Relaxed structures from a DFT study of the aqueous cleavage of the Sn-O bond of Sn(OH)3-OSn(OH)3 (a cluster model of SnO2) by OH⁻; 1 further explicit water, hydrolysis

They can include metastable forms and fragments. Learned potentials proposed many of the starting structures.

The reactants' complex (9 H, 9 O and 2 Sn atoms, charge -1, singlet), relaxed in B3LYP-D4 in a continuum of water:
20
pbc="F F F"
O 3.101 -2.312 0.613
Sn 1.458 -1.106 0.722
O 2.308 0.528 -0.111
O 0.341 -2.253 -0.475
O -0.191 0.256 0.988
Sn -1.4 1.197 -0.53
O -1.908 -0.697 -1.028
O -2.352 2.01 1.044
O -2.5 2.134 -1.973
O 0.263 1.95 -1.325
O 1.395 -1.253 2.721
H 3.29 -2.557 -0.306
H 3.147 0.304 -0.544
H -0.493 -1.783 -0.712
H -2.372 -0.72 -1.88
H -3.064 2.593 0.734
H -3.45 2.021 -1.813
H -0.709 0.048 1.783
H 2.075 -1.874 3.03
H 1.06 1.516 -0.936

The products' complex (9 H, 9 O and 2 Sn atoms, charge -1, singlet), relaxed in B3LYP-D4 in a continuum of water:
20
pbc="F F F"
O -0.707 3.126 -0.846
Sn 0.441 1.421 -0.941
O 0.779 1.386 1.066
O -1.107 0.288 -1.613
O 1.588 -0.274 -1.167
Sn -0.549 -2.17 1.155
O -0.266 -0.702 2.458
O -1.17 -3.779 2.126
O 1.12 -2.557 0.159
O -2.032 -1.775 -0.096
O 1.729 2.397 -2.151
H -1.498 2.98 -0.303
H 0.426 2.195 1.471
H -1.871 0.859 -1.792
H 0.126 0.079 1.978
H -0.603 -3.982 2.889
H 1.348 -1.729 -0.357
H 2.53 -0.058 -1.096
H 1.454 3.322 -2.257
H -1.74 -1.026 -0.683
